Relaxed point defects in GeSi11C12 (P31m)

Each is one defect in a periodic cell, named by the atoms that it adds and removes. Nearby atoms may have rearranged, and its site needn't be the most stable one. Unless it was free, the lattice is the bulk crystal's, which may come from another functional.

One interstitial C atom (C49Ge4Si44, charge +2), loosely relaxed in r2SCAN:
97
Lattice="0 0 10.1211 10.7022 0 0 5.3511 9.2684 0" pbc="T T T"
Ge 2.677 4.624 0.009
Ge 8.031 4.629 0.011
Ge 10.712 9.262 0.01
C 10.428 0.464 1.632
C 2.68 1.52 1.908
C 7.956 1.571 1.894
C 5.339 3.066 1.896
C 10.713 3.164 1.893
C 5.366 6.081 1.899
C 10.73 6.177 1.895
C 8.105 7.663 1.899
C 13.4 7.708 1.907
C 2.679 4.611 1.979
C 8.035 4.619 1.981
C 10.722 9.254 1.98
C 5.641 8.772 2.253
Si 4.487 1.534 2.561
Si 9.65 1.822 2.587
Si 1.785 3.073 2.57
Si 7.088 3.104 2.562
Si 4.456 4.568 2.562
Si 9.822 4.682 2.561
Si 7.153 6.149 2.567
Si 12.484 6.151 2.559
Si 9.873 7.693 2.561
Si 12.502 9.26 2.57
Si 4.382 7.446 2.652
Si 7.421 9.199 2.652
C 9.805 1.557 4.427
C 7.133 3.085 4.448
C 9.819 4.636 4.449
C 12.49 6.167 4.449
C 4.471 1.538 4.451
C 1.789 3.074 4.455
C 4.469 4.615 4.452
C 7.141 6.174 4.456
C 4.452 7.684 4.489
C 9.826 7.708 4.451
C 7.176 9.257 4.488
C 12.5 9.258 4.455
Si 8.013 1.543 5.074
Si 2.702 1.555 5.088
Si 5.357 3.078 5.084
Si 10.712 3.101 5.074
Si 2.682 4.624 5.082
Si 8.033 4.625 5.083
Si 5.368 6.141 5.095
Si 10.711 6.17 5.082
Si 8.054 7.692 5.095
Si 13.357 7.707 5.087
Si 5.355 9.263 5.058
Si 10.709 9.258 5.083
C 8.023 1.546 6.943
C 10.703 3.094 6.943
C 2.693 1.541 6.953
C 5.354 3.083 6.957
C 2.681 4.627 6.977
C 8.032 4.626 6.979
C 5.357 6.162 6.962
C 10.708 6.173 6.956
C 8.039 7.71 6.963
C 13.374 7.707 6.952
C 5.353 9.267 6.968
C 10.708 9.26 6.978
Si 0.917 1.579 7.541
Si 14.227 9.263 7.542
Si 6.243 1.549 7.585
Si 3.58 3.078 7.593
Si 8.926 3.075 7.583
Si 6.239 4.619 7.594
Si 11.589 4.636 7.584
Si 3.575 6.177 7.589
Si 8.934 6.173 7.593
Si 6.263 7.688 7.565
Si 11.598 7.706 7.593
Si 8.916 9.261 7.588
C 0.953 1.645 9.438
C 14.155 9.266 9.44
C 6.267 1.599 9.47
C 3.603 3.026 9.482
C 8.955 3.024 9.476
C 6.184 4.625 9.48
C 11.535 4.64 9.469
C 3.605 6.226 9.478
C 8.956 6.226 9.479
C 6.284 7.657 9.486
C 11.632 7.662 9.482
C 8.86 9.261 9.478
Ge 10.686 0.034 9.817
Si 2.696 1.533 10.115
Si 8.004 1.557 10.105
Si 5.35 3.083 10.117
Si 10.702 3.115 10.105
Si 5.348 6.155 10.117
Si 10.71 6.177 10.116
Si 8.054 7.716 10.117
Si 13.38 7.701 10.115

One interstitial C atom (C49Ge4Si44, charge +4), loosely relaxed in r2SCAN:
97
Lattice="0 0 10.1211 10.7022 0 0 5.3511 9.2684 0" pbc="T T T"
Ge 5.44 -0.001 0.038
Si 7.987 1.552 0
Si 5.362 3.129 0.002
Si 10.665 3.127 0.029
Ge 8.041 4.607 0.011
Ge 2.691 4.659 0.012
Si 5.315 6.142 0.027
Si 10.714 6.139 0.002
Si 13.338 7.713 0.001
Si 2.785 1.701 0.091
Si 8.136 7.565 0.092
Ge 15.789 9.267 0.137
C 8.02 1.543 1.886
C 2.69 1.56 1.916
C 5.359 3.099 1.886
C 10.717 3.064 1.884
C 5.366 6.202 1.884
C 10.71 6.167 1.886
C 8.042 7.705 1.916
C 13.372 7.724 1.887
C 5.331 -0.001 1.96
C 2.685 4.642 1.964
C 8.036 4.624 1.963
C 16.036 9.267 2.013
Si 4.469 4.631 2.547
Si 9.819 4.635 2.547
Si 7.15 9.266 2.538
Si 12.5 9.267 2.548
Si 4.477 1.566 2.56
Si 9.787 1.563 2.57
Si 7.135 3.085 2.552
Si 12.491 3.105 2.559
Si 7.14 6.16 2.56
Si 12.486 6.181 2.552
Si 9.829 7.7 2.561
Si 15.139 7.702 2.57
C 4.469 1.551 4.435
C 9.801 1.555 4.439
C 7.135 3.086 4.433
C 12.485 3.093 4.434
C 4.469 4.638 4.434
C 9.821 4.628 4.434
C 7.134 6.172 4.435
C 12.486 6.18 4.433
C 9.821 7.715 4.436
C 15.152 7.711 4.439
C 7.141 9.267 4.422
C 12.488 9.267 4.432
Si 5.354 -0.001 5.043
Si 2.684 1.555 5.017
Si 10.704 3.089 5.046
Si 5.353 6.177 5.045
Si 8.035 7.711 5.018
Si 16.038 9.267 5.016
Si 8.017 1.549 5.052
Si 5.36 3.096 5.052
Si 2.68 4.642 5.054
Si 8.031 4.623 5.054
Si 10.711 6.17 5.053
Si 13.368 7.718 5.051
C 8.015 1.545 6.932
C 2.685 1.554 6.912
C 5.354 3.1 6.935
C 10.704 3.083 6.946
C 5.353 6.183 6.945
C 10.707 6.167 6.935
C 8.036 7.711 6.912
C 13.366 7.721 6.932
C 16.033 9.267 6.924
C 5.353 -0.001 6.964
C 2.681 4.64 6.957
C 8.032 4.627 6.956
Si 3.556 -0.001 7.441
Si 0.898 1.538 7.438
Si 6.249 7.728 7.439
Si 3.583 3.099 7.545
Si 8.935 6.167 7.546
Si 14.23 9.267 7.532
Si 6.24 1.566 7.55
Si 8.919 3.069 7.552
Si 6.242 4.64 7.555
Si 11.593 4.627 7.555
Si 14.271 6.198 7.551
Si 11.591 7.702 7.551
C 3.255 -0.001 9.426
C 1.056 1.326 9.419
C 6.235 1.616 9.45
C 8.962 2.992 9.449
C 3.63 3.09 9.442
C 8.982 6.176 9.443
C 14.313 6.273 9.449
C 6.407 7.937 9.421
C 7.115 9.267 9.374
C 14.104 9.267 9.429
C 11.555 4.589 9.453
C 6.203 4.679 9.453
C 11.585 7.651 9.451

One interstitial C atom (C49Ge4Si44, charge -2), loosely relaxed in r2SCAN:
97
Lattice="0 0 10.1211 10.7022 0 0 5.3511 9.2684 0" pbc="T T T"
Ge 5.343 0.005 0.01
Si 8.039 1.545 0.019
Si 10.733 3.076 0.007
Ge 2.697 4.631 0.022
Ge 8.05 4.629 0.02
Si 5.361 6.179 0.015
Si 10.714 6.177 0.018
Si 8.029 7.726 0.011
Si 13.376 7.727 0.012
Ge 5.366 9.262 0.017
C 2.978 1.957 1.642
C 8.052 1.539 1.916
C 10.725 3.074 1.896
C 5.464 3.151 1.894
C 5.354 6.168 1.914
C 10.697 6.191 1.915
C 8.004 7.641 1.904
C 13.337 7.729 1.903
C 5.342 0.005 1.973
C 8.077 4.612 1.981
C 13.379 4.713 1.99
C 15.968 9.178 1.97
Si 4.529 1.622 2.508
Si 7.139 0.007 2.554
Si 9.859 1.518 2.566
Si 1.812 3.087 2.554
Si 7.192 3.09 2.554
Si 4.473 4.632 2.55
Si 9.849 4.626 2.553
Si 7.145 6.12 2.556
Si 12.47 6.212 2.558
Si 9.776 7.738 2.567
Si 15.094 7.675 2.553
Si 6.954 8.977 2.718
C 2.369 1.224 2.77
C 4.543 1.575 4.418
C 7.168 3.078 4.449
C 9.836 1.529 4.465
C 12.481 3.182 4.461
C 4.469 4.626 4.452
C 9.821 4.632 4.452
C 7.136 6.124 4.457
C 12.47 6.205 4.453
C 9.79 7.724 4.464
C 15.118 7.682 4.456
C 12.501 9.267 4.451
C 7.02 9.055 4.603
Si 2.641 1.48 4.69
Si 5.351 0.022 5.061
Si 8.044 1.538 5.07
Si 5.378 3.085 5.064
Si 10.736 3.096 5.069
Si 8.044 4.609 5.078
Si 13.374 4.659 5.08
Si 5.347 6.161 5.07
Si 10.7 6.181 5.071
Si 8.011 7.649 5.133
Si 13.359 7.719 5.078
Si 16.005 9.211 5.137
C 2.68 1.533 6.866
C 5.377 3.096 6.935
C 5.357 0.002 6.967
C 8.035 1.54 6.956
C 10.712 3.087 6.953
C 8.043 4.624 6.985
C 13.389 4.656 6.969
C 5.358 6.177 6.955
C 10.708 6.174 6.956
C 8.041 7.685 6.994
C 13.375 7.726 6.963
C 16.028 9.253 7.018
Si 3.578 3.072 7.511
Si 3.545 0.011 7.55
Si 0.928 1.544 7.554
Si 6.252 1.558 7.583
Si 8.94 3.069 7.595
Si 6.242 4.633 7.589
Si 11.598 4.629 7.588
Si 3.578 6.192 7.599
Si 8.94 6.175 7.616
Si 6.253 7.706 7.602
Si 11.596 7.714 7.59
Si 14.249 9.267 7.615
C 3.648 3.084 9.381
C 8.853 0.001 9.493
C 0.944 1.593 9.459
C 6.289 1.606 9.478
C 8.97 3.024 9.481
C 6.203 4.648 9.474
C 11.542 4.634 9.482
C 8.968 6.233 9.494
C 3.612 6.251 9.485
C 6.283 7.659 9.486
C 11.629 7.665 9.477
C 8.853 9.265 9.454
Si 2.732 1.608 10.03
Si 5.371 3.105 10.117

One interstitial C atom (C49Ge4Si44, charge -4), relaxed in r2SCAN:
97
Lattice="0 0 10.1211 10.7022 0 0 5.3511 9.2684 0" pbc="T T T"
Si 8.021 1.552 0
Si 10.704 3.08 0
Ge 2.684 4.635 0.008
Ge 8.035 4.637 0.008
Si 5.353 6.191 0
Si 13.372 7.719 0
C 5.354 0.001 1.938
C 10.671 0.002 1.931
C 8.024 1.548 1.898
C 2.674 1.551 1.866
C 5.371 3.126 1.854
C 10.704 3.085 1.898
C 10.723 6.144 1.853
C 5.353 6.186 1.898
C 8.025 7.72 1.865
C 13.376 7.723 1.898
C 2.681 4.633 1.975
C 8.032 4.637 1.975
Si 1.762 0.001 2.516
Si 4.474 1.581 2.507
Si 7.131 3.092 2.549
Si 12.482 6.177 2.548
Si 9.825 7.689 2.504
Si 7.125 0.001 2.565
Si 9.805 1.542 2.552
Si 1.794 3.069 2.571
Si 4.477 4.639 2.552
Si 9.828 4.631 2.552
Si 7.145 6.201 2.57
Si 15.157 7.729 2.552
C 1.632 0 4.317
C 4.54 1.694 4.303
C 9.892 7.573 4.299
C 7.128 0 4.447
C 9.786 1.551 4.44
C 1.796 3.074 4.448
C 7.152 3.108 4.439
C 9.83 4.601 4.439
C 4.478 4.669 4.44
C 7.147 6.195 4.448
C 12.505 6.161 4.439
C 15.139 7.72 4.44
Si 10.685 0.001 5.043
Si 5.365 3.115 5.037
Si 10.716 6.155 5.036
Si 2.753 1.432 5.123
Si 8.005 1.547 5.058
Si 10.719 3.067 5.057
Si 2.689 4.617 5.06
Si 8.04 4.652 5.06
Si 5.368 6.204 5.057
Si 13.358 7.723 5.057
Si 8.104 7.835 5.12
Si 10.577 9.267 5.109
C 3.58 -0.001 5.762
C 8.048 1.558 6.937
C 5.352 3.096 6.942
C 10.675 3.103 6.935
C 5.323 6.168 6.935
C 10.703 6.176 6.94
C 13.399 7.713 6.936
C 10.697 0.002 6.97
C 8.032 4.601 6.958
C 13.382 4.669 6.96
C 5.541 0.002 7.128
C 2.577 1.721 7.085
C 7.927 7.551 7.083
Si 3.56 0.002 7.506
Si 8.895 0.002 7.56
Si 6.284 1.555 7.599
Si 11.581 1.594 7.601
Si 3.551 3.115 7.6
Si 8.925 3.078 7.557
Si 6.236 4.647 7.556
Si 11.586 4.627 7.556
Si 8.901 6.157 7.599
Si 14.275 6.193 7.557
Si 6.231 7.677 7.601
Si 11.635 7.717 7.599
C 11.541 4.608 9.449
C 6.19 4.664 9.45
C 3.501 0.002 9.463
C 8.821 0.002 9.452
C 6.288 1.639 9.487
C 11.601 1.596 9.487
C 8.955 3.03 9.463
C 3.624 3.054 9.487
C 3.604 6.242 9.463
C 8.975 6.218 9.486
C 11.639 7.633 9.487
C 6.25 7.677 9.487
Ge 5.352 0.002 10.091
Ge 10.669 0.002 10.115
Si 2.68 1.543 10.093
Si 5.371 3.123 10.11
Si 10.722 6.148 10.109
Si 8.031 7.728 10.093

One interstitial C atom (C49Ge4Si44, charge +1, atomic moments summing to 0.6 μB), loosely relaxed in r2SCAN:
97
Lattice="0 0 10.1211 10.7022 0 0 5.3511 9.2684 0" pbc="T T T"
Si 2.674 1.526 0.008
Si 5.344 3.079 0
Ge 2.674 4.626 0.012
Ge 8.027 4.627 0.012
Si 5.347 6.153 0.002
Si 8.031 7.723 0.014
Ge 10.709 9.263 0.011
C 10.425 0.463 1.601
C 2.668 1.513 1.924
C 7.974 1.576 1.888
C 5.34 3.051 1.898
C 10.719 3.204 1.89
C 5.368 6.041 1.898
C 10.73 6.193 1.896
C 8.096 7.675 1.916
C 13.414 7.706 1.897
C 2.682 4.612 1.981
C 8.038 4.623 1.98
C 10.728 9.255 1.982
C 5.637 8.768 2.306
Si 4.481 1.528 2.562
Si 9.707 1.813 2.551
Si 1.784 3.077 2.568
Si 7.099 3.098 2.555
Si 4.462 4.555 2.558
Si 9.827 4.693 2.556
Si 7.149 6.152 2.565
Si 12.491 6.159 2.553
Si 4.427 7.449 2.618
Si 9.866 7.701 2.563
Si 12.52 9.262 2.559
Si 7.363 9.201 2.697
C 9.822 1.556 4.41
C 7.138 3.085 4.444
C 9.823 4.637 4.447
C 12.492 6.165 4.444
C 12.509 9.257 4.448
C 4.478 1.538 4.455
C 1.796 3.072 4.457
C 4.472 4.61 4.452
C 7.144 6.178 4.459
C 4.454 7.671 4.48
C 9.833 7.708 4.457
C 7.214 9.262 4.537
Si 5.371 9.255 5.036
Si 8.03 1.544 5.057
Si 2.713 1.553 5.106
Si 5.362 3.078 5.081
Si 10.715 3.096 5.068
Si 2.685 4.622 5.079
Si 8.037 4.627 5.078
Si 5.367 6.143 5.093
Si 10.714 6.169 5.08
Si 8.062 7.697 5.111
Si 13.369 7.702 5.076
Si 10.717 9.259 5.08
C 8.022 1.55 6.926
C 10.704 3.093 6.939
C 13.369 7.702 6.939
C 2.696 1.546 6.968
C 5.352 3.084 6.957
C 2.681 4.627 6.977
C 8.032 4.626 6.977
C 5.358 6.161 6.963
C 10.705 6.173 6.956
C 8.04 7.707 6.977
C 5.348 9.265 6.956
C 10.708 9.26 6.978
Si 0.911 1.571 7.547
Si 14.222 9.262 7.525
Si 6.245 1.551 7.581
Si 3.578 3.078 7.603
Si 8.927 3.073 7.578
Si 6.239 4.618 7.594
Si 11.587 4.635 7.584
Si 3.574 6.179 7.586
Si 8.93 6.173 7.602
Si 6.255 7.694 7.575
Si 11.597 7.705 7.59
Si 8.914 9.261 7.598
C 11.639 1.635 9.436
C 14.119 9.265 9.392
C 6.261 1.602 9.467
C 3.593 3.023 9.492
C 8.954 3.026 9.471
C 6.179 4.622 9.478
C 11.531 4.645 9.468
C 3.602 6.226 9.475
C 8.947 6.231 9.488
C 6.263 7.668 9.492
C 11.625 7.66 9.478
C 8.854 9.26 9.487
Ge 10.627 0.036 9.863
Si 8.003 1.552 10.098
Si 10.704 3.115 10.107
Si 10.703 6.181 10.12
Si 13.376 7.708 10.105

One interstitial C atom (C49Ge4Si44, charge +3, atomic moments summing to 0.6 μB), relaxed in r2SCAN:
97
Lattice="0 0 10.1211 10.7022 0 0 5.3511 9.2684 0" pbc="T T T"
Si 10.691 3.086 0.027
Ge 8.045 4.607 0.006
Ge 2.694 4.66 0.006
Si 5.34 6.181 0.026
Ge 10.745 9.267 0.034
Si 2.772 1.678 0.081
Si 8.122 7.589 0.081
Ge 15.82 9.267 0.127
C 8.02 1.543 1.886
C 2.688 1.555 1.911
C 5.358 3.1 1.885
C 10.714 3.067 1.892
C 5.363 6.199 1.892
C 10.708 6.166 1.885
C 8.039 7.711 1.911
C 13.371 7.723 1.886
C 5.335 -0.001 1.967
C 2.684 4.64 1.962
C 8.035 4.626 1.961
C 16.04 9.267 2.009
Si 7.134 3.086 2.549
Si 4.469 4.634 2.546
Si 9.82 4.632 2.546
Si 12.485 6.18 2.549
Si 7.149 9.267 2.54
Si 12.497 9.267 2.547
Si 4.477 1.565 2.559
Si 9.787 1.562 2.57
Si 12.49 3.103 2.558
Si 7.138 6.163 2.559
Si 9.829 7.701 2.559
Si 15.138 7.704 2.57
C 4.467 1.551 4.434
C 9.802 1.553 4.439
C 1.784 3.09 4.434
C 7.134 3.086 4.432
C 4.468 4.637 4.432
C 9.819 4.628 4.432
C 7.135 6.176 4.434
C 12.485 6.18 4.432
C 9.818 7.715 4.434
C 15.153 7.713 4.439
C 7.141 9.267 4.422
C 12.488 9.267 4.431
Si 2.683 1.551 5.03
Si 10.704 3.09 5.049
Si 5.353 6.176 5.049
Si 8.034 7.715 5.03
Si 10.705 9.267 5.048
Si 16.042 9.267 5.03
Si 8.017 1.547 5.052
Si 5.357 3.096 5.053
Si 2.679 4.64 5.054
Si 8.03 4.626 5.054
Si 10.708 6.17 5.052
Si 13.369 7.719 5.052
C 8.018 1.545 6.932
C 2.684 1.554 6.914
C 5.354 3.098 6.935
C 10.703 3.087 6.937
C 5.352 6.18 6.937
C 10.705 6.168 6.935
C 8.035 7.713 6.915
C 13.369 7.721 6.932
C 16.035 9.267 6.93
C 5.356 -0.001 6.957
C 2.68 4.639 6.957
C 8.031 4.627 6.957
Si 3.558 -0.001 7.476
Si 0.897 1.543 7.474
Si 3.58 3.093 7.547
Si 8.931 6.173 7.547
Si 6.248 7.723 7.475
Si 14.237 9.267 7.535
Si 6.24 1.562 7.552
Si 8.923 3.069 7.554
Si 6.239 4.641 7.557
Si 11.59 4.626 7.556
Si 14.274 6.197 7.554
Si 11.591 7.705 7.552
C 1.762 0 9.331
C 3.306 0 9.402
C 1.03 1.38 9.406
C 3.625 3.08 9.445
C 8.976 6.187 9.445
C 6.38 7.884 9.406
C 14.118 9.267 9.433
C 6.234 1.612 9.452
C 8.969 2.991 9.452
C 11.553 4.583 9.455
C 6.201 4.684 9.455
C 14.32 6.274 9.452
C 11.584 7.654 9.451
Si 7.988 1.55 10.118
Si 5.362 3.129 10.119
Si 10.713 6.137 10.118
Si 13.338 7.716 10.118

One interstitial C atom (C49Ge4Si44, charge -1, atomic moments summing to 0.5 μB), loosely relaxed in r2SCAN:
97
Lattice="0 0 10.1211 10.7022 0 0 5.3511 9.2684 0" pbc="T T T"
Ge 5.352 0.004 0.004
Si 8.041 1.546 0.013
Si 10.731 3.081 0.006
Ge 2.698 4.643 0.005
Ge 8.051 4.629 0.014
Si 5.365 6.181 0.01
Si 10.715 6.18 0.014
Si 8.031 7.724 0.007
Si 13.379 7.728 0.007
Ge 5.367 9.264 0.018
C 2.95 1.931 1.693
C 8.052 1.542 1.911
C 10.74 3.076 1.905
C 5.463 3.157 1.88
C 5.36 6.175 1.912
C 10.701 6.191 1.913
C 8.015 7.636 1.904
C 13.343 7.734 1.9
C 5.345 0.014 1.972
C 8.077 4.611 1.977
C 13.391 4.732 1.973
C 15.968 9.191 1.978
Si 4.581 1.642 2.519
Si 4.479 4.643 2.548
Si 7.144 0.009 2.554
Si 9.845 1.524 2.569
Si 7.195 3.09 2.552
Si 12.525 3.172 2.563
Si 9.847 4.629 2.556
Si 7.15 6.114 2.56
Si 12.47 6.224 2.557
Si 9.786 7.731 2.567
Si 15.094 7.679 2.559
Si 6.938 8.925 2.725
C 2.362 1.192 2.759
C 4.514 1.564 4.41
C 7.157 3.071 4.445
C 4.466 4.627 4.446
C 12.493 9.264 4.449
C 9.833 1.527 4.466
C 12.475 3.175 4.455
C 9.817 4.628 4.452
C 7.136 6.121 4.457
C 12.47 6.198 4.45
C 9.79 7.718 4.462
C 15.116 7.683 4.458
C 7.024 9.049 4.605
Si 2.62 1.484 4.751
Si 5.345 0.012 5.062
Si 8.039 1.534 5.07
Si 5.367 3.084 5.06
Si 10.723 3.093 5.073
Si 8.039 4.603 5.08
Si 13.375 4.658 5.081
Si 5.348 6.161 5.071
Si 10.697 6.176 5.071
Si 8.014 7.64 5.138
Si 13.355 7.717 5.079
Si 16.003 9.208 5.141
C 2.677 1.532 6.861
C 5.372 3.092 6.931
C 5.356 0.001 6.965
C 8.035 1.539 6.954
C 10.712 3.086 6.954
C 8.042 4.622 6.983
C 2.685 4.652 6.969
C 5.359 6.177 6.952
C 10.707 6.173 6.955
C 8.043 7.685 6.997
C 13.375 7.724 6.961
C 16.03 9.255 7.021
Si 3.577 3.072 7.514
Si 3.547 0.008 7.55
Si 0.925 1.546 7.557
Si 6.253 1.556 7.579
Si 8.938 3.069 7.593
Si 6.242 4.633 7.582
Si 11.595 4.631 7.587
Si 3.58 6.192 7.593
Si 8.941 6.172 7.615
Si 6.254 7.706 7.601
Si 11.597 7.712 7.587
Si 14.249 9.266 7.613
C 3.643 3.077 9.392
C 3.508 -0.001 9.459
C 8.856 0.002 9.493
C 0.949 1.598 9.469
C 6.29 1.606 9.473
C 8.973 3.025 9.482
C 11.542 4.636 9.481
C 6.204 4.65 9.469
C 8.969 6.233 9.493
C 3.616 6.253 9.479
C 6.285 7.663 9.486
C 11.632 7.668 9.475
Si 2.733 1.597 10.03
Si 5.378 3.11 10.101

One interstitial Si atom (C48Ge4Si45, charge +4), relaxed in r2SCAN:
97
Lattice="0 0 10.1211 10.7022 0 0 5.3511 9.2684 0" pbc="T T T"
Ge 5.394 0 0.028
Ge 10.692 0 0.024
Si 2.685 1.555 0.02
Si 10.686 3.121 0.02
Ge 8.021 4.632 0.003
Ge 13.372 4.636 0.003
Si 5.335 6.147 0.02
Si 8.036 7.713 0.02
C 2.678 1.546 1.921
C 8.026 1.543 1.887
C 5.352 3.09 1.888
C 10.698 3.098 1.901
C 5.347 6.169 1.901
C 10.703 6.178 1.888
C 8.029 7.722 1.922
C 13.378 7.724 1.887
C -0.001 -0.001 1.996
C 5.362 0 1.977
C 2.677 4.634 1.963
C 8.028 4.633 1.963
Si 1.792 0 2.497
Si 7.153 -0.001 2.539
Si 4.483 1.554 2.522
Si 9.793 1.57 2.519
Si 7.134 3.083 2.531
Si 12.474 3.107 2.522
Si 4.462 4.625 2.54
Si 9.813 4.642 2.54
Si 7.123 6.16 2.522
Si 12.485 6.183 2.532
Si 9.835 7.714 2.522
Si 15.144 7.697 2.519
C 7.145 0 4.438
C 4.496 1.554 4.424
C 9.785 1.577 4.42
C 7.135 3.086 4.432
C 12.472 3.118 4.424
C 4.463 4.63 4.439
C 9.814 4.638 4.439
C 7.121 6.148 4.424
C 12.485 6.181 4.432
C 9.847 7.714 4.424
C 15.136 7.69 4.42
C 7.141 9.267 4.494
Si 10.533 -0.001 4.922
Si 2.76 1.688 4.933
Si 8.11 7.581 4.929
Si 5.371 0 5.055
Si 8.002 1.553 5.053
Si 5.372 3.107 5.054
Si 10.693 3.105 5.052
Si 8.032 4.609 5.057
Si 13.383 4.659 5.056
Si 5.341 6.162 5.052
Si 10.722 6.161 5.054
Si 13.353 7.715 5.053
Si 7.131 9.267 6.322
C 0.057 -0.001 6.943
C 2.647 1.494 6.922
C 8.046 1.55 6.934
C 5.348 3.071 6.935
C 10.682 3.125 6.936
C 5.331 6.143 6.937
C 10.699 6.198 6.935
C 13.396 7.718 6.934
C 7.999 7.774 6.923
C 5.393 0 6.961
C 8.013 4.649 6.959
C 13.364 4.619 6.959
Si 8.862 -0.001 7.593
Si 6.272 1.562 7.591
Si 3.595 3.116 7.598
Si 8.906 3.097 7.592
Si 6.225 4.61 7.591
Si 11.575 4.658 7.591
Si 8.945 6.154 7.597
Si 14.257 6.171 7.592
Si 11.623 7.707 7.591
Si 3.726 0.001 7.707
Si 11.518 1.702 7.702
Si 6.165 7.565 7.704
C 3.514 0.001 9.517
C 8.866 0 9.463
C 6.283 1.601 9.468
C 11.624 1.613 9.518
C 3.596 3.021 9.465
C 8.952 3.037 9.468
C 6.174 4.63 9.468
C 11.525 4.639 9.468
C 3.601 6.231 9.468
C 8.947 6.247 9.464
C 6.273 7.655 9.518
C 11.634 7.667 9.467
Si 8.031 1.552 10.115
Si 5.358 3.084 10.116
Si 10.709 6.184 10.116
Si 13.381 7.715 10.115

One interstitial Si atom (C48Ge4Si45, charge +3, atomic moments summing to 0.3 μB), loosely relaxed in r2SCAN:
97
Lattice="0 0 10.1211 10.7022 0 0 5.3511 9.2684 0" pbc="T T T"
Ge 5.385 0 0.021
Ge 10.691 -0.001 0.018
Si 2.679 1.555 0.013
Si 10.684 3.119 0.016
Ge 8.019 4.633 -0.001
Ge 13.371 4.635 -0.001
Si 5.333 6.149 0.017
Si 8.03 7.712 0.013
C 2.675 1.545 1.92
C 8.027 1.543 1.886
C 5.351 3.089 1.886
C 10.697 3.1 1.9
C 5.345 6.168 1.9
C 10.702 6.179 1.885
C 8.027 7.722 1.92
C 13.378 7.725 1.886
C 0.002 0 1.996
C 5.36 0 1.973
C 2.676 4.634 1.962
C 8.027 4.634 1.962
Si 1.794 -0.001 2.516
Si 7.151 0 2.541
Si 4.481 1.552 2.525
Si 9.795 1.569 2.523
Si 7.133 3.083 2.534
Si 12.474 3.106 2.526
Si 4.461 4.624 2.543
Si 9.812 4.643 2.543
Si 7.122 6.162 2.526
Si 12.484 6.184 2.534
Si 4.444 7.698 2.523
Si 9.832 7.715 2.525
C 7.147 -0.001 4.438
C 4.498 1.552 4.423
C 9.791 1.58 4.423
C 7.139 3.083 4.433
C 12.473 3.126 4.424
C 4.465 4.629 4.44
C 9.817 4.638 4.441
C 7.121 6.142 4.424
C 12.49 6.183 4.433
C 4.441 7.688 4.424
C 9.85 7.716 4.423
C 7.15 9.267 4.511
Si 10.534 0.001 4.945
Si 2.764 1.703 4.957
Si 8.116 7.565 4.956
Si 5.371 -0.001 5.059
Si 8.007 1.55 5.058
Si 5.371 3.103 5.058
Si 10.698 3.106 5.058
Si 8.034 4.61 5.063
Si 13.385 4.658 5.063
Si 5.346 6.16 5.058
Si 10.722 6.166 5.058
Si 13.358 7.718 5.058
Si 1.777 0.002 6.342
C 2.66 1.511 6.923
C 8.049 1.551 6.936
C 5.353 3.067 6.934
C 10.685 3.136 6.941
C 5.334 6.131 6.94
C 10.704 6.201 6.934
C 13.4 7.717 6.936
C 8.008 7.759 6.923
C 5.4 9.266 6.944
C 5.391 -0.001 6.962
C 8.013 4.636 6.962
C 13.365 4.63 6.962
Si 6.27 1.562 7.587
Si 3.593 3.117 7.58
Si 8.906 3.095 7.59
Si 6.226 4.6 7.587
Si 11.575 4.669 7.588
Si 8.944 6.149 7.579
Si 14.257 6.174 7.59
Si 11.622 7.705 7.586
Si 14.221 9.267 7.579
Si 3.708 0.003 7.697
Si 11.521 1.701 7.687
Si 6.167 7.568 7.69
C 3.505 0 9.511
C 8.862 0 9.457
C 6.28 1.601 9.466
C 11.619 1.615 9.509
C 3.592 3.022 9.456
C 8.949 3.036 9.468
C 6.17 4.629 9.466
C 11.521 4.639 9.467
C 3.598 6.232 9.467
C 8.943 6.246 9.455
C 6.268 7.653 9.511
C 11.631 7.667 9.465
Si 8.029 1.551 10.112
Si 5.353 3.084 10.11
Si 10.704 6.184 10.11
Si 13.38 7.717 10.112
